Relaxed surfaces of B6UO12 (R-3)

Miller indices refer to the conventional cell with roughly a = 11.5 Å, c = 5.8 Å. A slab's termination, or an adsorbate's site, needn't be the most stable one. Unless it was free, the lattice is the bulk crystal's, which may come from another functional.

A (10-11) slab (18 B, 36 O and 3 U atoms), relaxed in r2SCAN:
57
Lattice="6.8589 0 0 -2.5993 6.3473 0 0 0 30.9658" pbc="T T F"
O 3.667 0.871 8.202
B 4.196 2.069 8.605
O 3.295 3.119 8.623
O 5.504 2.256 8.964
B 0.652 6.207 9.015
O -0.668 5.876 9.156
O 1.622 5.523 9.707
B -0.573 2.317 10.091
O 0.666 2.896 10.092
B -1.353 5.639 10.319
U 2.56 3.837 10.405
O 4.4 4.844 10.371
O 3.509 2.159 11.21
O 5.85 1.733 11.27
O -0.945 6.275 11.457
B 4.586 1.476 11.721
O 2.283 4.637 12.286
O 4.387 0.588 12.736
B -1.12 5.931 12.761
O -0.619 4.732 13.184
B 2.093 5.678 13.158
O 0.896 0.461 13.631
B -0.957 3.775 14.09
O 4.596 3.402 14.225
O 2.134 5.397 14.491
O 0.042 3.132 14.768
O 2.856 2.121 15.156
B 3.829 3.068 15.303
U 0.939 1.399 15.483
B 2.308 6.077 15.662
O 5.881 0.677 15.81
O -0.764 6.014 16.198
O 4.003 3.749 16.475
O 1.541 5.744 16.741
B 0.236 5.371 16.875
O 0.982 2.337 17.335
B 4.045 3.468 17.808
O -0.102 4.413 17.782
O 4.35 2.211 18.23
B 0.398 3.215 18.205
O 3.854 4.508 18.68
B 4.151 1.322 19.245
O 0.223 2.87 19.509
O 2.887 1.065 19.696
O 5.227 0.639 19.756
B 0.632 3.507 20.647
O 1.737 4.302 20.595
U 3.577 5.309 20.561
B 2.451 0.481 20.875
O -1.387 6.25 20.874
O 4.516 3.623 21.259
O -0.054 3.27 21.81
O 3.232 0.542 22.002
B 5.486 2.939 21.951
O 2.843 6.026 22.342
B 4.541 0.729 22.361
O 5.07 1.928 22.763

A (11-20) slab (12 B, 24 O and 2 U atoms), relaxed in r2SCAN with the first 16 atoms held:
38
Lattice="5.845 0 0 1.9483 6.5764 0 0 0 26.8647" pbc="T T F"
O 2.977 2.948 11.792
O 3.094 5.327 11.783
B 1.702 2.51 11.986
B 3.651 4.108 12.058
O 4.699 0.413 12.266
O 4.925 4.057 12.534
O 1.029 2.859 13.123
B 5.599 3.247 13.405
B 4.143 0.041 13.459
O 2.868 0.429 13.741
O 6.765 5.807 14.33
O 5.042 2.875 14.598
B 2.194 5.757 14.807
B 2.194 0.778 14.879
O 0.92 0.34 15.073
O 2.751 4.538 15.081
O 6.397 2.839 8.444
B 1.534 1.903 8.669
O 2.794 2.436 8.663
O 1.188 0.575 8.854
B 3.968 2.463 9.317
B 5.937 3.828 9.285
O 4.592 3.678 9.578
O 4.517 1.262 9.704
O 6.703 4.844 9.806
U 7.786 6.563 10.541
O 1.119 1.643 11.132
O 2.778 1.646 15.733
U 3.904 3.301 16.323
O 4.987 5.021 17.059
O 5.225 2.026 17.16
O 7.098 6.186 17.287
B 5.773 0.825 17.548
B 5.753 6.037 17.579
O 2.709 2.713 18.01
O 1.103 0.853 18.201
B 2.363 1.385 18.196
O 3.345 0.449 18.421

A (10-10) slab (24 B, 48 O and 4 U atoms), relaxed in r2SCAN:
76
Lattice="5.845 0 0 0 11.3906 0 0 0 28.6106" pbc="T T F"
O 1.116 5.387 7.865
O 5.109 3.321 8.644
O 5.15 7.238 8.643
O 2.959 7.897 8.973
B 5.541 2.121 9.078
U 5.815 5.29 9.225
B 4.286 8.106 9.209
O 1.05 1.88 9.256
O 4.726 1.068 9.483
O 1.14 9.3 9.488
B 1.816 8.152 9.617
B 1.783 2.812 9.939
O 4.667 9.138 10.06
B 3.599 1.263 10.208
O 3.055 2.521 10.308
O 1.257 4.017 10.3
B 0.077 9.607 10.325
O 1.284 7.154 10.51
O 3.021 0.239 10.926
O 4.594 5.243 10.861
O 0.37 10.315 11.455
B 1.737 7.166 11.824
B 4.178 4.397 11.884
O 3.019 7.548 12.031
O 0.773 1.724 12.255
O 4.939 3.354 12.294
O 2.973 4.643 12.453
U 1.82 11.35 12.582
B 0.335 2.959 12.662
O 0.929 6.806 12.845
B 3.639 8.509 12.781
O 2.986 9.667 13.069
O 4.926 8.281 13.182
B 5.575 7.094 13.426
O 1.072 3.719 13.524
B 2.302 4.284 13.59
O 3.032 1.133 13.78
O 5.065 6.172 14.291
O 0.78 10.914 14.32
O 2.813 4.562 14.831
B 3.543 1.411 15.021
O 4.773 1.976 15.087
B 0.27 9.991 15.184
O 0.919 8.805 15.429
O 2.859 7.419 15.541
B 2.206 8.577 15.829
O 4.916 10.28 15.765
B 5.51 2.736 15.948
U 4.025 5.735 16.029
O 2.872 1.052 16.157
O 0.906 2.342 16.316
O 5.072 3.971 16.355
O 2.826 9.537 16.579
B 1.667 1.298 16.726
B 4.108 9.92 16.787
O 5.476 6.771 17.156
O 1.251 0.453 17.749
O 2.824 5.456 17.685
O 4.562 9.932 18.101
O 4.588 1.678 18.311
O 2.79 3.174 18.303
B 5.768 7.479 18.286
B 2.246 4.432 18.402
O 1.178 7.948 18.55
B 4.062 2.884 18.671
B 4.029 8.934 18.993
O 1.119 4.627 19.128
O 4.705 7.786 19.122
U 0.03 0.406 19.385
O 4.795 3.815 19.354
B 1.559 8.979 19.401
B 0.304 3.574 19.532
O 2.886 9.189 19.637
O 0.736 2.374 19.967
O 0.695 9.848 19.968
O 4.729 0.308 20.746

A (21-31) slab (24 B, 48 O and 4 U atoms), relaxed in r2SCAN with the first 32 atoms held:
76
Lattice="6.8589 0 0 0.9389 10.154 0 0 0 29.9074" pbc="T T F"
O 5.786 0.118 12.369
O 7.363 7.999 12.438
O 2.859 3.518 12.631
O 1.01 5.715 12.672
B 4.483 0.231 12.767
O 4.568 6.543 12.909
U 0.939 3.765 13.382
O 4.169 0.987 13.855
B 4.254 7.299 13.997
O 0.868 1.815 14.092
O 5.878 4.013 14.133
O 2.312 9.685 14.326
O 2.951 7.412 14.395
O 5.265 7.874 14.718
B 1.383 0.792 14.84
B 2.169 8.43 14.85
B 4.755 1.224 15.068
B 4.907 3.74 15.058
O 1.812 4.296 15.19
O 4.126 4.758 15.512
O 4.764 2.485 15.581
O 5.269 0.201 15.815
O 1.199 8.157 15.774
B 2.822 4.871 15.911
O 1.968 1.029 16.052
U 6.138 8.405 16.525
O 2.509 5.627 16.998
B 1.655 1.785 17.14
O 6.067 6.455 17.236
O 4.218 8.652 17.276
O 0.352 1.898 17.538
O 6.572 4.17 17.469
B 6.526 8.774 8.565
O 5.201 8.996 8.583
O 7.365 9.889 8.552
O 6.994 7.507 8.78
O 2.485 7.835 8.814
O 2.298 0.52 9.436
B 1.365 7.337 9.362
B 6.694 0.308 9.744
O 6.303 1.549 10.047
U 3.709 9.053 10.049
O 1.423 6.705 10.6
O 4.365 7.248 10.699
O 1.297 9.536 10.741
B 5.958 2.458 11.001
O 4.199 4.938 11.217
O 4.64 2.629 11.338
O 6.937 3.205 11.594
B 4.335 6.226 11.619
B 3.908 3.712 11.757
B 0.962 6.809 11.871
B 7.423 9.243 11.882
O 4.479 9.819 11.961
O 2.598 2.35 17.947
B 6.512 2.927 18.025
B 6.115 5.361 18.037
B 3.169 8.458 18.15
B 2.741 5.944 18.288
O 6.998 8.965 18.314
O 2.437 9.541 18.569
O 2.877 7.232 18.69
B 1.119 9.712 18.906
O 5.779 2.634 19.166
O 2.712 4.922 19.208
O 5.653 5.465 19.308
O 6.693 0.467 19.86
U 3.367 3.117 19.858
B 6.302 1.708 20.164
O 3.839 1.496 20.471
B 5.712 4.833 20.545
O 4.592 4.334 21.094
O 6.941 4.662 21.127
O 1.875 3.174 21.325
B 0.55 3.396 21.342
O 6.57 2.28 21.355

A (21-31) slab (36 B, 72 O and 6 U atoms), relaxed in r2SCAN with the first 32 atoms held:
114
Lattice="6.8589 0 0 0.9389 10.154 0 0 0 36.1941" pbc="T T F"
O 4.126 4.758 15.512
O 4.764 2.485 15.581
O 5.269 0.201 15.815
O 1.199 8.157 15.774
B 2.822 4.871 15.911
O 1.968 1.029 16.052
U 6.138 8.405 16.525
O 2.509 5.627 16.998
B 1.655 1.785 17.14
O 6.067 6.455 17.236
O 4.218 8.652 17.276
O 0.352 1.898 17.538
O 6.572 4.17 17.469
O 2.665 2.36 17.861
B 6.429 2.915 17.993
B 6.581 5.431 17.983
B 3.094 5.864 18.211
B 3.247 8.38 18.201
O 7.01 8.936 18.333
O 3.104 7.125 18.725
O 2.465 9.397 18.656
O 5.458 2.643 18.918
O 3.609 4.84 18.958
B 1.162 9.51 19.054
O 7.167 5.668 19.196
U 3.538 2.89 19.669
O 6.768 0.113 20.142
B 6.853 6.425 20.284
O 3.467 0.941 20.379
O 1.618 3.138 20.42
O 4.912 8.81 20.613
O 5.55 6.537 20.682
B 6.377 8.753 8.625
O 7.191 9.881 8.612
O 5.047 8.947 8.654
O 6.864 7.489 8.797
O 2.355 7.808 8.904
O 2.1 0.529 9.326
B 1.22 7.287 9.398
B 6.56 0.349 9.768
O 6.251 1.622 10.013
U 3.533 9.127 10.079
O 1.229 6.585 10.595
O 1.149 9.633 10.806
B 5.977 2.539 10.98
O 4.151 7.418 10.983
O 4.244 5.046 11.148
O 4.671 2.731 11.331
O 6.99 3.234 11.571
B 3.95 3.826 11.709
B 4.289 6.27 11.731
B 0.916 6.786 11.893
O 4.367 10.073 11.852
B 7.341 9.281 11.974
O 7.449 8.013 12.442
O 5.669 0.057 12.609
O 2.906 3.664 12.577
B 4.32 0.301 12.789
O 0.943 5.741 12.764
O 4.559 6.379 13.053
U 0.979 3.776 13.38
O 3.983 0.98 13.931
O 0.942 1.811 14.046
O 5.902 3.984 14.142
B 4.25 7.24 14.058
O 2.334 9.676 14.323
O 2.938 7.397 14.399
O 5.249 7.879 14.729
B 1.421 0.791 14.822
B 2.171 8.429 14.856
B 4.687 1.215 15.091
B 4.916 3.739 15.057
O 1.817 4.277 15.201
O 1 7.018 20.993
B 4.76 7.556 21.138
B 4.989 10.08 21.103
B 0.646 2.866 21.338
B 0.456 0.35 21.372
O 4.427 3.416 21.465
O 6.738 3.899 21.795
O 0.482 1.62 21.871
B 5.426 4.055 22.137
O 3.774 7.311 22.052
O 1.875 9.484 22.148
O 4.754 0.161 22.263
U 1.838 7.519 22.814
O 5.117 4.916 23.141
B 4.417 0.84 23.405
O 1.874 5.554 23.43
O 3.068 1.084 23.585
O 6.77 7.631 23.617
O 2.227 3.283 23.752
B 2.335 2.014 24.221
O 5.308 1.222 24.343
B 1.9 4.509 24.301
B 5.386 5.025 24.463
B 5.726 7.469 24.485
O 2.686 8.062 24.623
O 5.005 8.565 24.863
O 5.432 6.249 25.046
O 5.525 3.877 25.211
B 3.699 8.756 25.214
O 1.668 1.663 25.388
O 1.588 4.71 25.599
U 6.143 2.168 26.115
O 3.425 9.673 26.181
B 2.177 0.792 26.426
B 1.597 4.008 26.796
O 6.637 0.613 26.869
O 0.462 3.488 27.291
O 2.812 3.806 27.397
O 4.629 2.349 27.54
O 2.485 1.414 27.582
B 3.299 2.543 27.569

A (4-3-11) slab (30 B, 60 O and 5 U atoms), relaxed in r2SCAN with the first 36 atoms held:
95
Lattice="7.6441 0 0 -2.1371 11.5578 0 0 0 27.7971" pbc="T T F"
B 2.134 4.648 11.731
O 1.689 3.402 12.082
O 6.447 6.099 12.231
B 0.781 8.591 12.333
O 2.502 0.675 12.47
O 1.861 5.7 12.551
O 4.414 9.838 12.653
O 2.39 11.055 12.666
B 3.834 0.664 12.779
B 2.515 6.85 12.896
O 1.822 8.017 13.009
O -0.201 9.234 13.022
O 4.488 1.814 13.124
O 3.848 6.839 13.205
B 3.431 10.481 13.342
O -0.097 1.415 13.444
O 4.66 4.112 13.593
B 4.215 2.866 13.944
U 5.507 5.945 14.076
B -0.845 9.023 14.209
O -1.29 7.778 14.56
O 3.467 10.475 14.709
B -0.061 1.409 14.811
O -0.478 5.051 14.948
O -1.118 10.076 15.029
O 3.571 2.656 15.131
O 1.548 3.873 15.144
B 0.855 5.039 15.257
B -0.464 11.226 15.374
O 0.98 0.834 15.487
O 6.6 2.052 15.5
O 1.509 6.19 15.602
O 0.868 11.215 15.683
B 2.589 3.299 15.82
O 4.567 5.79 15.922
O 1.681 8.487 16.071
O 1.482 2.517 7.462
O 1.401 0.162 7.787
O 0.652 9.781 7.864
B 0.478 11.135 7.892
O 3.682 0.442 8.14
B 1.86 3.687 8.089
B 1.473 1.453 8.299
O 0.904 4.61 8.29
O 3.176 3.803 8.482
O 0.926 6.925 8.617
B 0.602 5.671 9.077
B 4.577 0.239 9.156
U 1.828 8.67 9.189
O 2.72 10.489 9.537
O 1.578 1.65 9.656
O 5.162 1.247 9.805
B 3.59 4.052 9.759
O 3.55 7.762 9.833
O 5.622 6.712 10.082
O 4.776 3.582 10.236
B 5.559 2.468 10.272
O -0.036 5.477 10.261
B 4.862 7.823 10.265
O 2.825 4.85 10.568
O 5.408 8.979 10.699
O 6.796 2.559 10.828
B -1.082 6.111 10.879
O 0.792 8.632 10.961
O 5.52 11.288 11.121
B 5.083 10.046 11.49
U 0.813 1.574 11.619
B 1.173 7.255 16.375
U 2.537 10.328 16.592
B 5.929 1.871 16.685
O 5.434 0.652 17.035
O 2.606 3.34 17.174
O 4.291 9.562 17.218
B 4.543 5.82 17.303
O 0.362 7.053 17.445
O 5.677 2.949 17.466
B 5.528 9.512 17.795
B 6.271 4.088 17.889
O 3.537 6.502 17.886
O 6.056 8.259 17.88
O 5.537 5.227 18.034
O -1.429 10.643 18.128
O -0.05 4.098 18.291
B -0.327 7.928 18.262
O 1.954 9.809 18.529
O 0.841 1.408 18.723
B 0.286 0.152 18.932
B 2.792 6.477 19.044
U 1.668 3.307 19.069
B 1.625 8.656 19.205
O 0.264 8.43 19.367
O 2.319 5.308 19.529
O 2.524 7.716 19.594
O 4.896 11.544 19.879
O 2.993 2.649 20.057

A (3-1-21) slab (24 B, 48 O and 4 U atoms), relaxed in r2SCAN:
76
Lattice="6.8589 0 0 -0.9389 10.154 0 0 0 27.1283" pbc="T T F"
O 5.677 6.746 8.062
O 5.662 9.145 8.095
B -0.504 8.016 8.171
O 1.528 0.579 8.328
O 0.833 7.781 8.332
O 6.063 1.381 8.367
B 6.244 2.702 8.467
O 0.647 3.264 8.495
O 5.205 3.682 8.472
O 3.069 7.194 8.598
B 0.159 0.295 8.674
U 4.234 5.525 8.725
B 2.078 8.184 8.694
O 2.534 4.515 8.94
O 2.413 9.407 9.147
B 2.578 0.41 9.157
B 1.377 3.894 9.415
O 2.995 1.394 10.024
O 0.108 0.052 10.17
O 1.076 3.955 10.728
O 4.493 5.637 10.74
B 2.883 1.523 11.377
O 0.636 6.16 11.418
B 1.153 4.925 11.702
B 0.96 7.405 11.927
O 5.982 1.912 12.014
O 3.657 2.447 12.025
O 2.278 7.751 11.968
U 0.01 0.031 12.131
O 1.955 0.822 12.094
B 4.967 2.803 12.111
B 4.788 5.339 12.065
O -0.034 8.272 12.232
O 3.986 9.367 12.179
O 5.279 4.113 12.365
B 3.051 8.569 12.745
O 1.694 4.621 12.905
O 4.671 6.299 13.008
O 2.909 8.495 14.12
O 6.826 0.019 14.223
B 4.53 6.224 14.384
O 3.24 0.527 14.763
O 3.595 5.426 14.949
O 0.755 6.521 14.896
B 3.552 1.837 15.017
O -0.294 3.818 15.034
U 1.65 4.609 14.997
O 4.862 2.193 15.104
O 2.537 2.728 15.114
B 2.792 9.455 15.063
O 5.303 7.043 15.16
B -0.239 7.389 15.202
B -0.431 9.869 15.426
O 0.085 8.633 15.711
B 5.637 3.117 15.751
O 0.584 0.684 16.4
O 3.087 9.157 16.389
O 1.552 4.588 16.959
O 5.525 3.246 17.104
B 0.283 0.745 17.713
B 5.942 4.23 17.971
O 5.167 5.387 17.982
O 5.985 0.124 18.188
B 5.502 6.61 18.435
U 3.346 9.269 18.404
B 1.501 4.345 18.454
O 4.512 7.6 18.53
O 1.014 1.376 18.634
O 3.314 0.958 18.657
B 2.275 1.938 18.661
O 2.457 3.259 18.762
O 0.132 4.06 18.8
O -0.112 7.013 18.797
O 1.919 5.649 19.033
B 1.225 6.778 18.957
O 1.903 8.047 19.066
